Relaxed structures from a DFT study of Mg on Zr's site next to interstitial H in ZrO2 (P21/c)

They can include metastable forms and reference structures, such as a clean host or a free molecule. Learned potentials proposed many of the starting structures, and made any amorphous part.

A periodic cell (HMgO96Zr47, charge -1), relaxed in HSE06:
145
Lattice="-4.2653 -10.3944 -5.2491 4.2653 -10.3944 5.2491 -11.1837 5.1972 5.2491" pbc="T T T"
Zr -3.369 -10.172 -3.721
O -4.933 -9.058 -2.744
O -4.469 -11.736 -2.513
O -4.48 -6.532 -2.502
O -2.611 -14.701 -1.829
O -7.774 -9.53 -1.811
O -2.608 -9.498 -1.832
O -2.608 -4.303 -1.841
Zr -6.068 -10.654 -1.515
Zr -6.047 -5.417 -1.532
Zr -3.809 -13.209 -1.096
Zr -8.959 -8.017 -1.1
Zr -3.821 -8.025 -1.098
O -7.18 -12.19 -0.854
O -2.1 -17.307 -0.788
O -2.095 -12.101 -0.797
O -12.396 -6.903 -0.792
O -7.243 -6.905 -0.798
O -2.117 -6.891 -0.782
O -0.234 -19.527 -0.115
O -5.364 -14.358 -0.124
O -0.222 -14.324 -0.127
O -10.532 -9.105 -0.127
O -5.386 -9.138 -0.118
O -0.244 -9.128 -0.122
O -10.535 -3.924 -0.124
O -5.361 -3.931 -0.148
O -0.222 -3.929 -0.131
O -4.898 -11.664 0.123
O -10.069 -6.45 0.118
O -4.925 -6.451 0.123
O -3.043 -13.889 0.79
O -8.208 -8.674 0.795
O -3.056 -8.695 0.788
O -13.355 -3.483 0.799
O -8.207 -3.493 0.787
O -3.039 -3.499 0.787
Zr -1.348 -17.981 1.104
Zr -6.536 -12.79 1.075
Zr -1.339 -12.772 1.093
Zr -11.635 -7.572 1.093
Zr -6.501 -7.566 1.107
Zr -1.359 -7.573 1.101
Zr -11.64 -2.38 1.095
Zr -6.476 -2.392 1.135
Zr -1.326 -2.377 1.081
Zr -4.251 -15.368 1.533
Zr 0.9 -15.369 1.516
Zr -9.415 -10.168 1.517
Zr -4.263 -10.183 1.525
Zr 0.896 -10.169 1.524
Zr -9.39 -4.975 1.529
Zr -4.281 -4.954 1.506
Zr 0.915 -4.977 1.522
Zr -4.273 0.176 1.552
O -2.542 -16.485 1.832
O -7.681 -11.255 1.803
O -2.544 -11.29 1.833
O -12.841 -6.085 1.83
O -7.697 -6.099 1.836
O -7.724 -0.917 1.839
O -2.529 -0.893 1.815
O -2.557 -6.098 1.875
O -5.858 -3.942 2.422
O -5.814 -14.258 2.504
O -0.668 -14.256 2.491
O -10.974 -9.055 2.502
O -0.673 -9.06 2.507
O -5.823 -9.048 2.506
O -10.976 -3.863 2.501
O -0.673 -3.869 2.502
O -5.826 1.344 2.508
O -5.356 -16.923 2.745
O -5.367 -11.721 2.75
O -0.215 -11.73 2.743
O -10.514 -6.53 2.744
O -10.525 -1.336 2.748
O -5.402 -1.33 2.729
O -10.511 -11.728 2.755
O -5.333 -6.518 2.751
O -0.198 -6.547 2.753
O -8.659 -14.716 3.442
O -3.485 -14.69 3.412
O -8.644 -9.5 3.42
O -3.49 -9.491 3.412
O 1.658 -9.517 3.423
O -8.65 -4.297 3.419
O -3.41 -4.178 3.427
O -8.639 0.901 3.406
H -2.972 -3.302 3.494
Zr -6.939 -15.805 3.72
Zr -12.082 -10.618 3.722
Zr -6.935 -10.611 3.715
Zr -1.792 -10.621 3.728
Zr -1.719 -5.475 3.735
Zr -12.081 -5.414 3.719
Zr -6.89 -5.354 3.731
Zr -12.087 -0.218 3.72
Zr -6.918 -0.244 3.72
Zr 0.462 -13.208 4.142
Zr -9.822 -8.003 4.149
Zr -4.697 -8.008 4.147
Zr -9.834 2.377 4.135
Zr -9.845 -13.215 4.151
Zr -4.692 -13.205 4.152
Zr 0.47 -8.048 4.169
Zr -9.846 -2.816 4.154
Mg -4.802 -2.662 4.333
O -8.133 -12.101 4.446
O 2.178 -12.107 4.448
O -2.985 -12.095 4.466
O -8.121 -6.887 4.455
O -2.989 -6.872 4.468
O -8.161 -1.694 4.464
O -6.26 -9.125 5.119
O -1.119 -9.148 5.136
O -6.321 -3.924 5.157
O -10.96 -11.659 5.374
O -5.812 -11.654 5.369
O -0.647 -11.675 5.366
O -10.953 -6.455 5.368
O -5.786 -6.454 5.363
O -0.642 -6.484 5.375
O -10.973 -1.258 5.376
O -5.852 -1.211 5.396
O -10.946 3.938 5.363
O -9.08 -8.682 6.04
O -3.929 -8.692 6.033
O -9.084 1.709 6.039
O 1.208 -8.7 6.057
O -9.108 -3.479 6.051
O -3.947 -3.477 6.109
Zr -7.368 -7.56 6.335
Zr -7.361 -2.391 6.334
Zr -2.229 -7.577 6.361
Zr -5.129 -4.938 6.748
Zr -5.132 -10.174 6.776
O -8.58 -11.288 7.078
O -8.577 -6.086 7.078
O -3.422 -6.094 7.086
O -8.578 -0.891 7.089
O -6.71 -9.063 7.744
O -6.711 -3.86 7.771
O -6.252 -6.54 7.988
Zr -7.802 -5.42 8.965

A periodic cell (HMgO96Zr47, charge -3), relaxed in HSE06:
145
Lattice="-4.2653 -10.3944 -5.2491 4.2653 -10.3944 5.2491 -11.1837 5.1972 5.2491" pbc="T T T"
Zr -3.384 -10.191 -3.752
O -4.943 -9.067 -2.729
O -4.493 -11.714 -2.47
O -4.473 -6.545 -2.506
O -2.602 -14.681 -1.843
O -7.761 -9.48 -1.815
O -2.604 -9.494 -1.839
O -2.602 -4.305 -1.841
Zr -6.049 -10.604 -1.506
Zr -6.025 -5.402 -1.534
Zr -3.82 -13.213 -1.099
Zr -8.961 -7.998 -1.092
Zr -3.802 -8.02 -1.102
O -2.106 -17.277 -0.774
O -7.247 -12.08 -0.769
O -2.12 -12.088 -0.786
O -12.403 -6.895 -0.795
O -7.255 -6.873 -0.774
O -2.098 -6.899 -0.792
O -0.214 -19.524 -0.083
O -5.382 -14.324 -0.123
O -0.251 -14.333 -0.134
O -10.528 -9.114 -0.128
O -5.382 -9.121 -0.116
O -0.238 -9.124 -0.126
O -10.526 -3.94 -0.124
O -5.37 -3.922 -0.127
O -0.236 -3.944 -0.124
O -4.929 -11.662 0.137
O -10.072 -6.458 0.13
O -4.917 -6.456 0.112
O -3.049 -13.9 0.782
O -8.205 -8.673 0.804
O -3.056 -8.696 0.788
O -13.32 -3.533 0.776
O -8.201 -3.499 0.805
O -3.044 -3.51 0.805
Zr -1.319 -17.998 1.085
Zr -6.521 -12.793 1.11
Zr -1.344 -12.773 1.105
Zr -11.655 -7.573 1.09
Zr -1.338 -7.584 1.102
Zr -6.497 -7.548 1.115
Zr -11.647 -2.389 1.093
Zr -6.489 -2.377 1.11
Zr -1.341 -2.337 1.085
Zr -4.242 -15.38 1.531
Zr 0.912 -15.358 1.511
Zr -9.405 -10.173 1.523
Zr -4.262 -10.181 1.528
Zr -9.387 -4.991 1.545
Zr -4.26 -4.974 1.522
Zr 0.901 -4.961 1.516
Zr -4.254 0.23 1.534
Zr 0.927 -10.194 1.592
O -2.537 -16.49 1.844
O -7.694 -11.282 1.829
O -2.576 -11.315 1.831
O -12.83 -6.095 1.845
O -2.539 -6.095 1.825
O -7.708 -0.9 1.844
O -7.69 -6.081 1.862
O -2.567 -0.894 1.887
O -5.811 -14.262 2.507
O -0.662 -14.267 2.481
O -10.976 -9.051 2.497
O -5.835 -9.061 2.495
O -0.726 -9.068 2.501
O -10.957 -3.864 2.508
O -5.809 -3.856 2.499
O -0.659 -3.864 2.507
O -5.82 1.348 2.504
O -5.36 -6.53 2.723
O -0.208 -6.539 2.742
O -5.361 -16.918 2.755
O -10.515 -11.703 2.751
O -5.379 -11.735 2.764
O -0.288 -11.736 2.771
O -10.506 -6.529 2.755
O -10.516 -1.331 2.753
O -5.375 -1.318 2.755
O -8.648 -14.697 3.39
O -3.479 -14.685 3.418
O -8.665 -9.535 3.412
O -3.498 -9.532 3.396
O 1.615 -9.452 3.403
O -3.477 -4.307 3.412
O -8.649 0.931 3.401
O -8.643 -4.319 3.455
Zr -6.963 -15.808 3.702
Zr -12.088 -10.622 3.726
Zr -6.948 -10.622 3.744
Zr -1.797 -10.616 3.733
Zr -12.083 -5.42 3.732
Zr -1.776 -5.428 3.718
Zr -12.073 -0.21 3.716
Zr -6.963 -0.203 3.719
Zr -6.93 -5.422 3.84
Zr -9.884 -13.262 4.142
Zr -9.849 -8.036 4.15
Zr -4.701 -8.027 4.132
Zr 0.465 -8.042 4.141
Zr -4.666 -2.81 4.138
Zr -9.908 2.445 4.13
Zr -4.7 -13.217 4.162
Zr 0.536 -13.163 4.167
Zr -9.847 -2.827 4.165
O -8.088 -7.013 4.377
O -2.929 -6.951 4.416
O -8.142 -12.113 4.458
O -3 -12.1 4.477
O -8.152 -1.687 4.462
O 2.152 -12.077 4.56
O -6.245 -9.159 5.118
O -1.104 -9.14 5.133
O -6.199 -3.837 5.083
O -5.578 -6.542 5.296
O -10.949 -11.656 5.368
O -5.81 -11.674 5.384
O -0.666 -11.654 5.396
O -10.977 -6.474 5.365
O -0.659 -6.443 5.387
O -10.953 -1.267 5.375
O -5.813 -1.233 5.372
O -10.868 3.853 5.465
H -7.319 -5.475 5.919
O -9.084 -8.722 6.001
O -3.896 -8.734 6.013
O -9.072 -3.512 6.039
O -3.929 -3.502 6.039
O -9.065 1.679 6.022
O 1.213 -8.683 6.059
Zr -2.242 -7.563 6.34
Zr -7.421 -7.411 6.347
Zr -7.367 -2.373 6.358
Zr -5.159 -10.14 6.776
Zr -5.258 -5.012 6.764
O -8.58 -11.307 7.085
O -3.433 -6.097 7.073
O -8.588 -0.903 7.093
O -8.847 -6.331 7.234
O -6.7 -3.794 7.736
O -6.719 -9.032 7.751
O -6.241 -6.501 7.969
Mg -7.911 -5.375 8.941

A periodic cell (HMgO96Zr47, charge -1), relaxed in DD-r2SCAN (20.6% exact exchange):
145
Lattice="-4.2734 -10.3983 -5.2344 4.2734 -10.3983 5.2344 -11.1317 5.1992 5.2344" pbc="T T T"
Zr -3.375 -10.181 -3.709
O -4.937 -9.061 -2.728
O -4.459 -11.743 -2.51
O -4.469 -6.537 -2.499
O -2.629 -14.732 -1.802
O -7.775 -9.556 -1.784
O -2.623 -9.525 -1.805
O -2.624 -4.328 -1.815
Zr -6.057 -10.655 -1.508
Zr -6.034 -5.414 -1.526
Zr -3.803 -13.21 -1.091
Zr -8.939 -8.015 -1.095
Zr -3.816 -8.024 -1.093
O -7.153 -12.212 -0.864
O -2.079 -17.337 -0.804
O -2.076 -12.13 -0.814
O -12.345 -6.931 -0.809
O -7.208 -6.932 -0.815
O -2.097 -6.917 -0.797
O -0.24 -19.537 -0.107
O -5.357 -14.365 -0.116
O -0.229 -14.332 -0.119
O -10.509 -9.112 -0.118
O -5.379 -9.144 -0.109
O -0.25 -9.134 -0.114
O -10.511 -3.929 -0.115
O -5.353 -3.933 -0.139
O -0.228 -3.934 -0.122
O -4.878 -11.667 0.118
O -10.032 -6.451 0.113
O -4.903 -6.452 0.119
O -3.049 -13.871 0.81
O -8.198 -8.654 0.815
O -3.06 -8.676 0.807
O -13.331 -3.461 0.818
O -8.196 -3.471 0.808
O -3.04 -3.481 0.804
Zr -1.338 -17.993 1.103
Zr -6.514 -12.8 1.073
Zr -1.329 -12.782 1.092
Zr -11.596 -7.581 1.092
Zr -6.476 -7.575 1.105
Zr -1.349 -7.582 1.099
Zr -11.601 -2.387 1.094
Zr -6.45 -2.398 1.134
Zr -1.316 -2.383 1.081
Zr -4.234 -15.379 1.53
Zr 0.902 -15.381 1.514
Zr -9.382 -10.179 1.513
Zr -4.246 -10.193 1.522
Zr 0.9 -10.179 1.521
Zr -9.358 -4.982 1.525
Zr -4.263 -4.961 1.505
Zr 0.918 -4.984 1.518
Zr -4.255 0.17 1.55
O -2.51 -16.468 1.808
O -2.512 -11.272 1.809
O -7.633 -11.235 1.781
O -12.78 -6.064 1.806
O -7.651 -6.079 1.812
O -7.674 -0.892 1.814
O -2.498 -0.872 1.794
O -2.528 -6.081 1.855
O -5.836 -3.94 2.427
O -5.795 -14.261 2.504
O -0.663 -14.26 2.492
O -10.94 -9.058 2.503
O -0.668 -9.062 2.508
O -5.803 -9.048 2.507
O -10.942 -3.862 2.502
O -0.67 -3.869 2.502
O -5.806 1.345 2.509
O -5.323 -16.933 2.733
O -10.463 -11.735 2.742
O -5.333 -11.728 2.738
O -0.196 -11.737 2.73
O -0.179 -6.552 2.74
O -10.466 -6.535 2.731
O -5.299 -6.521 2.741
O -10.476 -1.339 2.736
O -5.367 -1.335 2.72
O -3.479 -14.72 3.425
O -8.623 -9.529 3.433
O -3.482 -9.516 3.424
O 1.65 -9.545 3.434
O -8.628 -4.323 3.431
O -3.403 -4.195 3.438
O -8.618 0.876 3.419
O -8.638 -14.747 3.455
H -2.957 -3.325 3.492
Zr -6.903 -15.806 3.712
Zr -12.032 -10.618 3.713
Zr -6.899 -10.61 3.707
Zr -1.77 -10.621 3.719
Zr -1.696 -5.473 3.726
Zr -12.031 -5.412 3.71
Zr -6.856 -5.353 3.723
Zr -12.036 -0.213 3.711
Zr -6.88 -0.241 3.713
Zr -9.802 -13.215 4.14
Zr -4.663 -13.205 4.142
Zr 0.476 -13.208 4.131
Zr -9.78 -8.002 4.138
Zr -4.669 -8.006 4.138
Zr -9.803 -2.813 4.145
Zr -9.79 2.382 4.125
Zr 0.484 -8.047 4.159
Mg -4.769 -2.662 4.318
O -8.074 -12.131 4.414
O -2.941 -12.124 4.435
O 2.206 -12.134 4.418
O -8.064 -6.914 4.424
O -2.949 -6.894 4.44
O -8.104 -1.718 4.434
O -1.104 -9.152 5.13
O -6.229 -9.131 5.114
O -6.283 -3.928 5.147
O -0.616 -11.677 5.347
O -10.894 -6.456 5.348
O -5.743 -6.454 5.344
O -10.886 3.94 5.344
O -10.9 -11.662 5.354
O -5.767 -11.657 5.35
O -0.612 -6.484 5.355
O -10.913 -1.258 5.357
O -5.806 -1.212 5.376
O -9.048 -8.663 6.045
O -3.912 -8.672 6.038
O -9.052 1.733 6.046
O 1.212 -8.681 6.061
O -9.073 -3.459 6.056
O -3.932 -3.452 6.115
Zr -7.321 -7.57 6.32
Zr -2.196 -7.585 6.346
Zr -7.312 -2.396 6.316
Zr -5.09 -4.946 6.731
Zr -5.092 -10.184 6.759
O -8.51 -11.269 7.039
O -8.508 -6.066 7.04
O -3.368 -6.072 7.048
O -8.509 -0.869 7.051
O -6.668 -9.064 7.73
O -6.669 -3.86 7.755
O -6.195 -6.544 7.961
Zr -7.743 -5.417 8.942

A periodic cell (HMgO96Zr47, charge -3), relaxed in DD-r2SCAN (20.6% exact exchange):
145
Lattice="-4.2734 -10.3983 -5.2344 4.2734 -10.3983 5.2344 -11.1317 5.1992 5.2344" pbc="T T T"
Zr -3.387 -10.201 -3.742
O -4.943 -9.07 -2.715
O -4.478 -11.722 -2.47
O -4.457 -6.551 -2.505
O -2.613 -14.711 -1.82
O -7.76 -9.512 -1.788
O -2.616 -9.521 -1.813
O -2.611 -4.324 -1.821
Zr -6.032 -10.606 -1.5
Zr -6.008 -5.4 -1.528
Zr -3.809 -13.215 -1.097
Zr -8.936 -8 -1.089
Zr -3.793 -8.018 -1.098
O -2.083 -17.307 -0.791
O -7.205 -12.113 -0.786
O -2.095 -12.117 -0.804
O -12.353 -6.921 -0.815
O -7.216 -6.903 -0.793
O -2.077 -6.922 -0.808
O -0.219 -19.537 -0.081
O -5.367 -14.333 -0.117
O -0.255 -14.344 -0.128
O -10.503 -9.123 -0.124
O -5.371 -9.127 -0.108
O -0.242 -9.132 -0.12
O -10.498 -3.946 -0.117
O -5.359 -3.926 -0.12
O -0.239 -3.947 -0.12
O -4.9 -11.664 0.13
O -10.034 -6.461 0.12
O -4.892 -6.457 0.106
O -3.049 -13.883 0.8
O -8.194 -8.654 0.823
O -3.057 -8.676 0.807
O -13.294 -3.511 0.793
O -8.189 -3.476 0.823
O -3.046 -3.49 0.823
Zr -1.307 -18.012 1.082
Zr -6.485 -12.802 1.108
Zr -1.33 -12.783 1.102
Zr -11.616 -7.584 1.084
Zr -6.471 -7.557 1.114
Zr -1.325 -7.593 1.099
Zr -11.606 -2.396 1.089
Zr -6.461 -2.386 1.108
Zr -1.328 -2.343 1.083
Zr -4.219 -15.392 1.525
Zr 0.916 -15.372 1.505
Zr -9.369 -10.187 1.516
Zr -4.243 -10.189 1.525
Zr -9.353 -4.999 1.539
Zr -4.24 -4.981 1.52
Zr 0.906 -4.971 1.509
Zr -4.233 0.222 1.53
Zr 0.937 -10.207 1.591
O -2.501 -16.476 1.819
O -7.64 -11.264 1.8
O -2.542 -11.295 1.805
O -12.769 -6.077 1.819
O -7.641 -6.058 1.829
O -2.505 -6.076 1.802
O -7.659 -0.879 1.819
O -2.534 -0.876 1.868
O -5.785 -14.267 2.506
O -0.653 -14.272 2.479
O -10.94 -9.057 2.492
O -5.814 -9.065 2.496
O -0.714 -9.072 2.5
O -10.923 -3.864 2.506
O -5.789 -3.857 2.502
O -0.651 -3.866 2.505
O -5.797 1.347 2.502
O -5.322 -16.93 2.74
O -10.466 -11.719 2.734
O -5.341 -11.743 2.749
O -10.458 -6.537 2.737
O -5.322 -6.538 2.712
O -0.185 -6.546 2.728
O -10.465 -1.334 2.738
O -5.338 -1.323 2.741
O -0.271 -11.743 2.758
O -8.615 -14.725 3.402
O -3.467 -14.716 3.429
O -8.649 -9.578 3.419
O -3.49 -9.557 3.408
O 1.619 -9.48 3.412
O -3.466 -4.332 3.423
O -8.626 0.908 3.41
O -8.624 -4.347 3.464
Zr -6.917 -15.813 3.695
Zr -12.034 -10.624 3.713
Zr -6.911 -10.622 3.732
Zr -1.774 -10.616 3.723
Zr -12.028 -5.418 3.721
Zr -1.751 -5.426 3.707
Zr -12.02 -0.205 3.705
Zr -6.926 -0.201 3.708
Zr -6.897 -5.422 3.83
Zr -9.839 -13.265 4.13
Zr -9.802 -8.04 4.13
Zr -4.669 -8.024 4.122
Zr 0.485 -8.044 4.128
Zr -4.636 -2.807 4.128
Zr -9.864 2.452 4.112
Zr -4.667 -13.218 4.15
Zr 0.555 -13.162 4.153
Zr -9.802 -2.824 4.152
O -8.019 -7.068 4.318
O -8.082 -12.144 4.425
O -2.954 -12.127 4.445
O -2.887 -6.973 4.387
O -8.09 -1.716 4.429
O 2.181 -12.094 4.539
O -6.211 -9.163 5.111
O -1.085 -9.145 5.124
O -6.156 -3.846 5.084
O -10.886 -11.662 5.346
O -10.909 -6.478 5.344
O -5.542 -6.533 5.287
O -5.763 -1.238 5.348
O -5.763 -11.677 5.362
O -0.634 -11.657 5.374
O -0.624 -6.446 5.363
O -10.89 -1.266 5.352
O -10.809 3.86 5.437
H -7.353 -5.491 5.817
O -9.043 -8.717 5.989
O -3.873 -8.714 6.016
O -9.037 -3.493 6.041
O -3.899 -3.483 6.045
O -9.029 1.7 6.021
O 1.22 -8.666 6.062
Zr -2.201 -7.574 6.321
Zr -7.379 -7.421 6.314
Zr -7.315 -2.388 6.339
Zr -5.117 -10.149 6.756
Zr -5.192 -5.013 6.751
O -8.51 -11.291 7.047
O -3.373 -6.077 7.036
O -8.516 -0.884 7.051
O -8.792 -6.345 7.222
O -6.675 -9.032 7.731
O -6.653 -3.809 7.717
O -6.193 -6.501 7.933
Mg -7.846 -5.381 8.919

A periodic cell (HMgO96Zr47, charge -1), relaxed in r2SCAN:
145
Lattice="-4.2817 -10.4501 -5.2588 4.2817 -10.4501 5.2588 -11.1779 5.2251 5.2588" pbc="T T T"
Zr -3.384 -10.227 -3.728
O -4.954 -9.106 -2.742
O -4.468 -11.802 -2.52
O -4.478 -6.571 -2.51
O -2.635 -14.808 -1.806
O -7.8 -9.606 -1.788
O -2.63 -9.575 -1.809
O -2.631 -4.352 -1.82
Zr -6.075 -10.713 -1.513
Zr -6.052 -5.446 -1.531
Zr -3.817 -13.28 -1.098
Zr -8.971 -8.06 -1.103
Zr -3.83 -8.068 -1.1
O -7.178 -12.277 -0.872
O -2.086 -17.426 -0.812
O -2.082 -12.193 -0.821
O -12.388 -6.968 -0.817
O -7.232 -6.97 -0.823
O -2.103 -6.954 -0.806
O -0.244 -19.635 -0.109
O -5.379 -14.438 -0.117
O -0.233 -14.405 -0.121
O -10.549 -9.159 -0.12
O -5.401 -9.19 -0.111
O -0.254 -9.18 -0.115
O -5.376 -3.954 -0.14
O -0.233 -3.954 -0.124
O -10.552 -3.949 -0.117
O -4.892 -11.725 0.12
O -10.065 -6.483 0.115
O -4.917 -6.483 0.12
O -3.06 -13.937 0.818
O -8.228 -8.695 0.823
O -3.072 -8.717 0.815
O -13.379 -3.476 0.826
O -8.227 -3.484 0.817
O -3.052 -3.495 0.812
Zr -1.343 -18.079 1.11
Zr -6.535 -12.859 1.081
Zr -1.334 -12.841 1.099
Zr -11.637 -7.614 1.1
Zr -6.498 -7.608 1.113
Zr -1.353 -7.615 1.107
Zr -11.642 -2.394 1.102
Zr -6.473 -2.406 1.142
Zr -1.321 -2.391 1.089
Zr -4.252 -15.451 1.535
Zr 0.902 -15.453 1.518
Zr -9.419 -10.225 1.518
Zr -4.265 -10.239 1.527
Zr 0.899 -10.225 1.526
Zr -9.395 -5.002 1.53
Zr -4.282 -4.98 1.511
Zr 0.917 -5.005 1.524
Zr -4.275 0.176 1.555
O -2.521 -16.547 1.813
O -7.663 -11.289 1.785
O -2.524 -11.324 1.813
O -12.828 -6.092 1.81
O -7.681 -6.105 1.815
O -7.704 -0.893 1.817
O -2.511 -0.875 1.799
O -2.539 -6.109 1.859
O -5.861 -3.956 2.441
O -5.822 -14.332 2.515
O -0.672 -14.33 2.503
O -10.985 -9.102 2.513
O -5.83 -9.092 2.518
O -0.677 -9.106 2.519
O -10.988 -3.881 2.513
O -0.678 -3.887 2.513
O -5.833 1.352 2.52
O -5.342 -17.018 2.748
O -0.197 -11.796 2.745
O -10.503 -6.569 2.745
O -10.514 -1.346 2.75
O -5.386 -1.344 2.735
O -10.5 -11.795 2.755
O -5.353 -11.787 2.751
O -5.319 -6.553 2.754
O -0.18 -6.585 2.755
O -3.496 -14.797 3.446
O -3.499 -9.566 3.445
O -8.653 0.878 3.439
O -8.673 -14.822 3.475
O -8.658 -9.58 3.453
O 1.652 -9.595 3.454
O -8.664 -4.348 3.452
O -3.42 -4.219 3.459
H -2.966 -3.344 3.508
Zr -6.931 -15.889 3.732
Zr -12.077 -10.675 3.733
Zr -6.927 -10.668 3.727
Zr -1.78 -10.678 3.739
Zr -1.706 -5.504 3.745
Zr -12.076 -5.443 3.73
Zr -6.883 -5.383 3.743
Zr -12.082 -0.219 3.731
Zr -6.908 -0.246 3.732
Zr 0.47 -13.279 4.148
Zr -9.832 2.389 4.142
Zr -9.844 -13.286 4.158
Zr -4.687 -13.275 4.16
Zr -4.693 -8.05 4.155
Zr 0.479 -8.091 4.176
Zr -9.821 -8.047 4.155
Zr -9.845 -2.832 4.162
Mg -4.794 -2.682 4.333
O -8.109 -12.194 4.431
O 2.207 -12.197 4.434
O -8.098 -6.952 4.439
O -8.138 -1.73 4.449
O -2.958 -12.187 4.451
O -2.965 -6.93 4.456
O -6.261 -9.177 5.136
O -1.117 -9.199 5.153
O -6.315 -3.947 5.168
O -10.942 -11.72 5.38
O -5.792 -11.714 5.376
O -0.622 -11.734 5.373
O -10.936 -6.487 5.374
O -5.767 -6.485 5.37
O -0.617 -6.516 5.382
O -10.955 -1.263 5.383
O -5.828 -1.22 5.4
O -10.929 3.961 5.37
O -9.088 -8.703 6.077
O -3.933 -8.712 6.071
O 1.209 -8.723 6.094
O -9.113 -3.473 6.088
O -3.953 -3.466 6.146
O -9.091 1.744 6.078
Zr -7.344 -2.404 6.349
Zr -7.354 -7.603 6.351
Zr -2.21 -7.618 6.377
Zr -5.121 -10.23 6.788
Zr -5.118 -4.966 6.761
O -8.549 -11.323 7.067
O -8.548 -6.093 7.069
O -3.389 -6.099 7.077
O -8.548 -0.87 7.079
O -6.705 -9.108 7.765
O -6.706 -3.879 7.79
O -6.224 -6.577 7.999
Zr -7.78 -5.449 8.986

A periodic cell (HMgO96Zr47, charge -3), relaxed in r2SCAN:
145
Lattice="-4.2817 -10.4501 -5.2588 4.2817 -10.4501 5.2588 -11.1779 5.2251 5.2588" pbc="T T T"
Zr -3.397 -10.248 -3.762
O -4.96 -9.114 -2.73
O -4.487 -11.781 -2.482
O -4.467 -6.584 -2.516
O -2.621 -14.789 -1.823
O -7.785 -9.562 -1.792
O -2.623 -9.572 -1.817
O -2.618 -4.349 -1.825
Zr -6.049 -10.663 -1.506
Zr -6.026 -5.432 -1.534
Zr -3.824 -13.286 -1.105
Zr -3.806 -8.063 -1.106
Zr -8.969 -8.044 -1.097
O -2.09 -17.397 -0.799
O -7.229 -12.176 -0.795
O -2.101 -12.182 -0.814
O -12.396 -6.959 -0.823
O -2.082 -6.96 -0.817
O -7.24 -6.94 -0.802
O -0.223 -19.636 -0.085
O -5.39 -14.405 -0.118
O -0.26 -14.417 -0.13
O -10.543 -9.169 -0.125
O -5.393 -9.173 -0.11
O -0.246 -9.179 -0.12
O -10.539 -3.966 -0.119
O -0.243 -3.967 -0.122
O -5.381 -3.947 -0.122
O -4.914 -11.721 0.131
O -10.067 -6.492 0.122
O -4.906 -6.489 0.108
O -3.061 -13.949 0.808
O -8.224 -8.695 0.831
O -3.069 -8.715 0.815
O -13.343 -3.525 0.802
O -8.219 -3.492 0.831
O -3.058 -3.504 0.833
Zr -1.31 -18.097 1.089
Zr -6.509 -12.862 1.114
Zr -1.334 -12.843 1.109
Zr -11.656 -7.617 1.092
Zr -6.493 -7.591 1.12
Zr -1.329 -7.626 1.106
Zr -11.646 -2.402 1.096
Zr -6.484 -2.393 1.115
Zr -1.333 -2.35 1.089
Zr -4.238 -15.464 1.53
Zr 0.915 -15.443 1.51
Zr -9.406 -10.232 1.521
Zr -4.261 -10.235 1.529
Zr -9.391 -5.019 1.543
Zr -4.259 -5.002 1.524
Zr 0.906 -4.991 1.515
Zr -4.252 0.228 1.536
Zr 0.934 -10.253 1.595
O -2.512 -16.555 1.822
O -7.67 -11.317 1.804
O -2.552 -11.348 1.808
O -12.815 -6.103 1.822
O -7.672 -6.087 1.835
O -2.516 -6.103 1.805
O -7.689 -0.881 1.823
O -2.544 -0.875 1.87
O -5.813 -14.338 2.517
O -0.661 -14.342 2.491
O -10.986 -9.102 2.503
O -5.841 -9.109 2.506
O -0.724 -9.116 2.51
O -10.968 -3.883 2.517
O -5.816 -3.877 2.512
O -0.66 -3.884 2.515
O -5.824 1.355 2.513
O -10.503 -11.78 2.748
O -5.341 -6.571 2.725
O -0.186 -6.579 2.741
O -5.342 -17.014 2.754
O -5.36 -11.803 2.763
O -0.272 -11.803 2.773
O -10.495 -6.571 2.752
O -10.502 -1.342 2.752
O -5.357 -1.33 2.755
O -8.652 -14.801 3.422
O -3.484 -14.792 3.449
O -8.682 -9.626 3.44
O -3.506 -9.608 3.429
O 1.62 -9.532 3.434
O -3.484 -4.358 3.444
O -8.661 0.909 3.432
O -8.657 -4.371 3.484
Zr -6.945 -15.896 3.714
Zr -12.08 -10.683 3.733
Zr -1.783 -10.674 3.743
Zr -1.76 -5.458 3.727
Zr -12.074 -5.45 3.74
Zr -12.065 -0.211 3.724
Zr -6.954 -0.207 3.728
Zr -6.938 -10.68 3.751
Zr -6.922 -5.452 3.847
Zr -9.881 -13.335 4.148
Zr -9.845 -8.084 4.148
Zr -4.694 -8.068 4.138
Zr 0.478 -8.089 4.145
Zr -4.658 -2.826 4.144
Zr -9.907 2.46 4.129
Zr -4.691 -13.289 4.167
Zr 0.55 -13.233 4.172
Zr -9.844 -2.844 4.17
O -8.055 -7.099 4.339
O -8.116 -12.207 4.442
O -2.902 -7.012 4.402
O -8.125 -1.727 4.446
O -2.971 -12.191 4.461
O 2.184 -12.159 4.552
O -6.244 -9.209 5.133
O -1.099 -9.192 5.147
O -6.188 -3.863 5.106
O -5.56 -6.567 5.311
O -10.928 -11.719 5.372
O -5.787 -11.734 5.388
O -0.64 -11.715 5.401
O -10.952 -6.509 5.371
O -0.63 -6.477 5.39
O -10.932 -1.272 5.378
O -5.787 -1.243 5.374
O -10.853 3.882 5.459
H -7.372 -5.519 5.85
O -9.084 -8.754 6.024
O -3.895 -8.755 6.048
O 1.216 -8.707 6.094
O -9.074 -3.512 6.073
O -3.922 -3.497 6.078
O -9.07 1.713 6.056
Zr -7.411 -7.455 6.344
Zr -2.217 -7.606 6.352
Zr -7.347 -2.394 6.371
Zr -5.146 -10.195 6.786
Zr -5.224 -5.036 6.779
O -8.548 -11.343 7.075
O -3.395 -6.105 7.064
O -8.556 -0.886 7.08
O -8.828 -6.366 7.251
O -6.712 -9.075 7.765
O -6.695 -3.831 7.754
O -6.222 -6.532 7.973
Mg -7.88 -5.408 8.96
